Relaxed structures from a DFT study of an adlayer of Me-amd on Ni/Si-terminated NiSi(111)

They can include metastable forms and reference structures, such as a clean host or a free molecule. Learned potentials proposed many of the starting structures, and made any amorphous part.

A slab (C32H72N16Ni56Si64), relaxed in rev-vdW-DF2 with the first 68 atoms held:
240
Lattice="12.7812 0 0 -2.3901 12.0786 0 0 0 27.5" pbc="T T F"
Si 12.391 1.375 6
Si 5.402 4.395 6
Si 11.195 7.415 6
Si 4.207 10.434 6
Ni 7.761 0.351 6.214
Ni 0.773 3.371 6.214
Ni 6.566 6.391 6.214
Ni -0.422 9.41 6.214
Si 2.795 2.331 6.349
Si 8.588 5.351 6.349
Si 1.6 8.37 6.349
Si 7.393 11.39 6.349
Si 8.068 2.721 6.425
Si 1.08 5.741 6.425
Si 6.873 8.76 6.425
Si -0.115 11.78 6.425
Ni 10.09 1.681 6.56
Ni 3.102 4.701 6.56
Ni 8.895 7.721 6.56
Ni 1.907 10.74 6.56
Si 5.46 0.657 6.774
Si 11.253 3.677 6.774
Si 4.265 6.697 6.774
Si 10.058 9.716 6.774
Ni 4.741 2.824 7.511
Ni 10.534 5.844 7.511
Ni 3.546 8.863 7.511
Ni 9.339 11.883 7.511
Ni 1.213 1.257 7.78
Ni 7.007 4.277 7.78
Ni 0.018 7.296 7.78
Ni 5.811 10.316 7.78
Si 7.483 0.404 8.517
Si 0.494 3.424 8.517
Si 6.288 6.443 8.517
Si -0.701 9.463 8.517
Ni 8.646 2.4 8.731
Ni 1.658 5.42 8.731
Ni 7.451 8.439 8.731
Ni 0.463 11.459 8.731
Si 10.668 1.36 8.866
Si 3.16 1.75 8.942
Si 3.68 4.379 8.866
Si 8.953 4.77 8.942
Si 9.473 7.399 8.866
Si 1.965 7.789 8.942
Si 2.485 10.419 8.866
Si 7.758 10.809 8.942
Ni 5.182 0.71 9.077
Ni 10.975 3.73 9.077
Ni 3.987 6.749 9.077
Ni 9.78 9.769 9.077
Si 6.345 2.706 9.291
Si -0.643 5.725 9.291
Si 5.15 8.745 9.291
Si -1.838 11.765 9.291
Ni -0.167 1.853 10.028
Ni 5.627 4.873 10.028
Ni -1.362 7.892 10.028
Ni 4.432 10.912 10.028
Ni 9.087 0.286 10.296
Ni 2.099 3.305 10.296
Ni 7.892 6.325 10.296
Ni 0.903 9.345 10.296
Si 8.368 2.453 11.033
Si 1.38 5.472 11.033
Si 7.173 8.492 11.033
Si 0.185 11.512 11.033
Ni 3.716 1.458 11.277
Ni 9.509 4.478 11.278
Ni 2.521 7.497 11.277
Ni 8.314 10.517 11.277
Si 5.748 0.398 11.387
Si 11.037 0.786 11.426
Si 11.541 3.417 11.387
Si 4.049 3.806 11.426
Si 4.553 6.437 11.387
Si 9.842 6.825 11.426
Si 10.346 9.456 11.387
Si 2.854 9.845 11.426
Ni 6.055 2.715 11.53
Ni -0.933 5.734 11.53
Ni 4.86 8.754 11.53
Ni -2.128 11.773 11.53
Si 1.398 1.669 11.869
Si 7.191 4.688 11.869
Si 0.203 7.708 11.869
Si 5.996 10.728 11.869
Ni 7.72 0.811 12.475
Ni 0.732 3.831 12.474
Ni 6.525 6.85 12.474
Ni -0.463 9.87 12.474
Ni 9.952 2.353 12.794
Ni 2.964 5.373 12.794
Ni 8.757 8.393 12.794
Ni 1.769 11.412 12.794
Si 3.382 1.377 13.617
Si 9.175 4.397 13.617
Si 2.186 7.417 13.617
Si 7.98 10.436 13.617
Ni 11.503 0.441 13.671
Ni 4.515 3.461 13.671
Ni 10.308 6.48 13.671
Ni 3.32 9.501 13.672
Si 11.909 3.011 13.877
Si 4.921 6.031 13.877
Si 10.714 9.051 13.877
Si 3.726 12.07 13.877
Si 9.288 0.592 14.106
Si 2.299 3.612 14.106
Si 8.092 6.631 14.106
Si 1.104 9.651 14.106
Ni 1.011 1.639 14.177
Ni 6.803 4.658 14.177
Ni -0.185 7.678 14.176
Ni 5.609 10.698 14.177
Si 5.959 2.271 14.943
Si -1.03 5.291 14.943
Si 4.763 8.311 14.943
Si -2.224 11.331 14.943
H 10.161 2.723 15.713
H 3.171 5.743 15.713
H 8.964 8.762 15.712
H 1.977 11.781 15.713
N 9.062 0.964 15.845
N 2.074 3.985 15.845
N 7.865 7.004 15.845
N 0.878 10.023 15.845
N 0.621 2.227 16.046
N 6.412 5.246 16.045
N -0.576 8.266 16.045
N 5.218 11.285 16.046
H 3.57 1.932 16.056
H 9.362 4.952 16.056
H 2.373 7.972 16.057
H 8.169 10.99 16.056
H 11.613 1.2 16.228
H 4.624 4.22 16.227
H 10.417 7.239 16.228
H 3.43 10.259 16.228
C 9.374 2.286 16.33
H 8.48 2.921 16.282
C 2.385 5.307 16.33
H 1.491 5.941 16.282
C 8.177 8.325 16.33
H 7.284 8.96 16.282
C 1.19 11.345 16.331
H 0.297 11.979 16.284
C 8.329 0.143 16.623
C 1.341 3.163 16.623
C 7.132 6.182 16.622
C 0.144 9.202 16.623
N 5.54 2.006 16.813
N 11.332 5.026 16.812
N 4.343 8.045 16.813
N 10.138 11.065 16.813
C 12.265 1.811 16.855
C 5.276 4.83 16.854
C 11.069 7.85 16.854
C 4.082 10.87 16.854
C 4.086 1.992 17.017
C 9.878 5.012 17.017
C 2.89 8.032 17.018
C 8.685 11.051 17.017
H 11.718 2.712 17.15
H 4.729 5.731 17.15
H 10.522 8.751 17.15
H 3.535 11.771 17.15
H 9.718 2.257 17.371
H 2.729 5.278 17.37
H 8.522 8.296 17.37
H 1.535 11.315 17.371
H 3.772 2.92 17.511
H 9.564 5.941 17.511
H 2.576 8.961 17.511
H 8.37 11.979 17.51
H 3.734 1.158 17.626
H 9.525 4.178 17.626
H 2.537 7.199 17.627
H 8.333 10.217 17.626
H -0.228 1.258 17.752
H 5.564 4.277 17.751
H -1.423 7.296 17.751
H 4.371 10.316 17.752
C 6.166 2.172 18.048
C -0.823 5.191 18.047
C 4.97 8.21 18.048
C -2.017 11.231 18.048
C 8.423 0.165 18.125
C 1.435 3.186 18.125
C 7.227 6.204 18.124
C 0.238 9.224 18.125
N 7.232 2.886 18.219
N 0.242 5.905 18.219
N 6.035 8.924 18.219
N -0.951 11.945 18.219
H 1.783 2.185 18.409
H 7.574 5.203 18.408
H 0.585 8.223 18.409
H 6.38 11.243 18.409
H 9.119 0.919 18.5
H 2.131 3.939 18.5
H 7.923 6.958 18.5
H 0.934 9.977 18.5
H 7.458 0.311 18.611
H 0.47 3.331 18.611
H 6.262 6.349 18.611
H -0.727 9.37 18.611
H 4.997 0.572 18.994
H 10.789 3.59 18.993
H 3.8 6.61 18.994
H 9.595 9.631 18.994
C 5.468 1.53 19.245
C 11.26 4.548 19.245
C 4.272 7.567 19.245
C 10.066 10.589 19.245
H 2.843 0.677 19.536
H 8.635 3.698 19.535
H 1.647 6.716 19.535
H 7.441 9.734 19.535
C 1.964 0.019 19.564
H 4.684 2.196 19.645
C 7.756 3.039 19.563
H 10.476 5.214 19.645
C 0.767 6.058 19.563
H 3.488 8.234 19.646
C 6.561 9.077 19.563
H 9.281 11.255 19.645
H 8.085 2.093 20.037
H 1.094 5.112 20.038
H 6.887 8.13 20.038
H -0.099 11.152 20.038
H 6.181 1.351 20.058
H -0.808 4.369 20.058
H 4.985 7.387 20.058
H -2.003 10.41 20.059
H 1.236 0.487 20.256
H 7.028 3.506 20.255
H 0.04 6.525 20.256
H 5.834 9.545 20.256

A slab (Ni56Si64), relaxed in rev-vdW-DF2 with the first 68 atoms held:
120
Lattice="12.7812 0 0 -2.3901 12.0786 0 0 0 27.5" pbc="T T F"
Si 12.391 1.375 6
Si 5.402 4.395 6
Si 11.195 7.415 6
Si 4.207 10.434 6
Ni 7.761 0.351 6.214
Ni 0.773 3.371 6.214
Ni 6.566 6.391 6.214
Ni -0.422 9.41 6.214
Si 2.795 2.331 6.349
Si 8.588 5.351 6.349
Si 1.6 8.37 6.349
Si 7.393 11.39 6.349
Si 8.068 2.721 6.425
Si 1.08 5.741 6.425
Si 6.873 8.76 6.425
Si -0.115 11.78 6.425
Ni 10.09 1.681 6.56
Ni 3.102 4.701 6.56
Ni 8.895 7.721 6.56
Ni 1.907 10.74 6.56
Si 5.46 0.657 6.774
Si 11.253 3.677 6.774
Si 4.265 6.697 6.774
Si 10.058 9.716 6.774
Ni 4.741 2.824 7.511
Ni 10.534 5.844 7.511
Ni 3.546 8.863 7.511
Ni 9.339 11.883 7.511
Ni 1.213 1.257 7.78
Ni 7.007 4.277 7.78
Ni 0.018 7.296 7.78
Ni 5.811 10.316 7.78
Si 7.483 0.404 8.517
Si 0.494 3.424 8.517
Si 6.288 6.443 8.517
Si -0.701 9.463 8.517
Ni 8.646 2.4 8.731
Ni 1.658 5.42 8.731
Ni 7.451 8.439 8.731
Ni 0.463 11.459 8.731
Si 10.668 1.36 8.866
Si 3.16 1.75 8.942
Si 3.68 4.379 8.866
Si 8.953 4.77 8.942
Si 9.473 7.399 8.866
Si 1.965 7.789 8.942
Si 2.485 10.419 8.866
Si 7.758 10.809 8.942
Ni 5.182 0.71 9.077
Ni 10.975 3.73 9.077
Ni 3.987 6.749 9.077
Ni 9.78 9.769 9.077
Si 6.345 2.706 9.291
Si -0.643 5.725 9.291
Si 5.15 8.745 9.291
Si -1.838 11.765 9.291
Ni -0.167 1.853 10.028
Ni 5.627 4.873 10.028
Ni -1.362 7.892 10.028
Ni 4.432 10.912 10.028
Ni 9.087 0.286 10.297
Ni 2.099 3.305 10.297
Ni 7.892 6.325 10.297
Ni 0.903 9.345 10.297
Si 8.368 2.453 11.033
Si 1.38 5.472 11.033
Si 7.173 8.492 11.033
Si 0.185 11.512 11.033
Ni 3.727 1.423 11.226
Ni 9.519 4.443 11.225
Ni 2.531 7.462 11.225
Ni 8.324 10.482 11.225
Si 5.739 0.361 11.414
Si 11.531 3.381 11.414
Si 4.544 6.401 11.414
Si 10.337 9.42 11.414
Si 11.017 0.77 11.488
Si 4.029 3.79 11.488
Si 9.822 6.809 11.488
Si 2.834 9.829 11.488
Ni 6.051 2.741 11.573
Ni -0.938 5.76 11.572
Ni 4.856 8.78 11.572
Ni -2.133 11.799 11.572
Si 1.44 1.723 11.791
Si 7.234 4.743 11.791
Si 0.246 7.762 11.791
Si 6.038 10.782 11.791
Ni 7.678 0.891 12.541
Ni 0.69 3.91 12.539
Ni 6.483 6.931 12.54
Ni -0.505 9.949 12.539
Ni 9.934 2.329 12.854
Ni 2.946 5.348 12.853
Ni 8.739 8.368 12.854
Ni 1.75 11.387 12.853
Si 3.418 1.366 13.629
Si 9.21 4.385 13.629
Si 2.223 7.405 13.629
Si 8.015 10.424 13.629
Ni 11.496 0.462 13.721
Ni 4.507 3.483 13.721
Ni 10.301 6.501 13.721
Ni 3.312 9.522 13.72
Si 6.43 2.342 13.941
Si -0.556 5.36 13.939
Si 5.238 8.382 13.939
Si -1.749 11.399 13.939
Ni 1.051 1.607 13.982
Si 11.89 2.838 14.019
Ni 6.843 4.628 13.981
Si 4.899 5.859 14.018
Ni -0.144 7.646 13.981
Si 10.695 8.877 14.019
Ni 5.647 10.668 13.981
Si 3.704 11.897 14.018
Si 9.277 0.507 14.232
Si 2.287 3.525 14.232
Si 8.081 6.545 14.232
Si 1.092 9.565 14.232
